Relaxed structures: Pm-3m NbIr3(111) on Fm-3m LaMg3(111)

1 cell of NbIr3(111) on 1 of LaMg3(111), with [1-10] along [10-1]; the film is strained by −3.9% and −3.9% in the plane and +1.8% along its normal. The learned potential PET-MAD placed the film on the substrate, for up to three pairs of terminations. DFT then relaxed up to 6 Å on each side of the interface, with the rest of the substrate held and the rest of the film rigid, and the same atoms of each slab alone.

The interface (18 Ir, 3 La, 9 Mg and 6 Nb atoms), relaxed in r2SCAN+rVV10:
36
Lattice="5.2818 0 0 -2.6409 4.5742 0 0 0 38.4" pbc="T T F"
Mg 0.001 3.056 6.914
Mg 0.002 0.007 7.479
La 2.642 1.533 8.649
Mg 0.003 3.056 9.871
Mg 0.001 0.001 10.845
Mg 2.641 1.525 11.933
La 0 3.049 13.011
Mg -2.632 4.569 14.216
Mg 2.647 1.521 15.094
Mg 0.017 3.038 16.296
La -2.611 4.556 17.615
Mg 2.668 1.508 18.077
Nb 0.002 3.047 19.965
Ir 1.321 0.758 20.238
Ir 3.972 0.755 20.237
Ir 2.644 3.05 20.238
Nb 2.643 1.522 22.44
Ir 0 1.537 22.482
Ir -1.311 3.806 22.473
Ir 1.31 3.804 22.482
Nb 5.279 0.001 24.73
Ir 2.639 0 24.757
Ir 1.321 2.286 24.759
Ir 3.96 2.287 24.758
Ir 1.32 0.763 27.041
Ir 3.959 0.761 27.04
Nb -0.001 3.049 27.04
Ir 2.64 3.049 27.041
Ir -0.001 1.523 29.313
Ir -1.323 3.811 29.313
Ir 1.319 3.812 29.313
Nb 2.637 1.524 29.363
Ir 2.64 0.017 31.541
Ir 1.336 2.274 31.541
Ir 3.944 2.272 31.538
Nb 2.641 4.571 31.583

The strained slab of Pm-3m NbIr3(111) alone (18 Ir and 6 Nb atoms), relaxed in r2SCAN+rVV10:
24
Lattice="5.2818 0 0 -2.6409 4.5742 0 0 0 25.6" pbc="T T F"
Ir 1.337 0.768 7.101
Ir 3.947 0.768 7.105
Nb 0.009 3.042 7.123
Ir 2.642 3.029 7.101
Nb 2.635 1.526 9.24
Ir -0.004 1.524 9.38
Ir -1.327 3.813 9.384
Ir 1.317 3.812 9.38
Ir 2.64 0.002 11.632
Ir 1.323 2.284 11.632
Ir 3.958 2.284 11.632
Nb 2.641 4.572 11.67
Ir 1.317 0.764 13.928
Ir 3.957 0.762 13.927
Nb -0.004 3.049 13.928
Ir 2.637 3.05 13.928
Ir -0.004 1.523 16.201
Ir -1.326 3.812 16.201
Ir 1.316 3.813 16.2
Nb 2.635 1.525 16.251
Ir 2.637 0.018 18.428
Ir 1.333 2.275 18.429
Ir 3.941 2.272 18.426
Nb 2.639 4.572 18.471

The interface (18 Ir, 3 La, 9 Mg and 6 Nb atoms), relaxed in r2SCAN+rVV10:
36
Lattice="5.2818 0 0 -2.6409 4.5742 0 0 0 38.4" pbc="T T F"
Mg 2.645 1.53 6.678
Mg 0.006 3.052 7.926
Mg 0.005 0.003 8.205
La 2.643 1.532 9.761
Mg 0.005 3.055 10.96
Mg 0 0 11.941
Mg 2.641 1.525 13.02
La 0.001 3.051 14.317
Mg 0.003 0.001 14.876
Mg 2.635 1.531 16.199
La 0.009 0 17.992
Mg 0.009 3.05 18.093
Nb 2.643 1.527 20.314
Ir 0.005 1.534 20.423
Ir -1.305 3.806 20.426
Ir 1.318 3.808 20.424
Nb 0.008 3.049 22.648
Ir 1.339 0.765 22.68
Ir 3.966 0.763 22.68
Ir 2.651 3.037 22.681
Ir -1.309 2.287 24.958
Ir 1.327 2.287 24.961
Nb -2.631 4.572 24.97
Ir 0.009 4.57 24.958
Ir 0.01 1.523 27.248
Nb 2.652 1.522 27.248
Ir -1.31 3.809 27.248
Ir 1.332 3.808 27.247
Ir 1.331 0.758 29.521
Ir 3.974 0.759 29.521
Ir 2.651 3.047 29.52
Nb 0.01 3.045 29.57
Ir -1.29 2.293 31.749
Ir 1.316 2.293 31.748
Ir 0.016 4.55 31.745
Nb -2.627 4.572 31.791

The interface (18 Ir, 3 La, 9 Mg and 6 Nb atoms), relaxed in r2SCAN+rVV10:
36
Lattice="5.2818 0 0 -2.6409 4.5742 0 0 0 38.4" pbc="T T F"
La 0.001 0.008 6.755
Mg 2.645 1.53 7.925
Mg -0.001 3.053 8.862
Mg 0.001 0.002 9.952
La 2.64 1.527 11.076
Mg 0 3.049 12.114
Mg 0 0 13.192
Mg 2.641 1.521 14.319
La -0.008 3.049 15.207
Mg 2.637 4.567 16.705
Mg 2.625 1.516 17.953
Mg -0.024 3.043 18.285
Nb 2.615 4.565 20.335
Ir 2.618 0.01 20.394
Ir 1.314 2.267 20.404
Ir 3.921 2.266 20.393
Ir -0.021 1.506 22.633
Nb 2.62 1.513 22.613
Ir -1.347 3.803 22.633
Ir 1.305 3.804 22.632
Ir 1.3 0.75 24.914
Ir 3.937 0.752 24.917
Ir 2.62 3.037 24.914
Nb -0.022 3.038 24.951
Ir 1.3 2.274 27.21
Ir 3.942 2.273 27.209
Ir -0.021 4.562 27.21
Nb 2.621 4.561 27.209
Ir -0.021 1.512 29.482
Nb 2.62 1.51 29.532
Ir -1.339 3.798 29.482
Ir 1.3 3.797 29.482
Ir 1.32 0.757 31.71
Ir 3.926 0.758 31.71
Ir 2.626 3.015 31.707
Nb -0.017 3.036 31.752
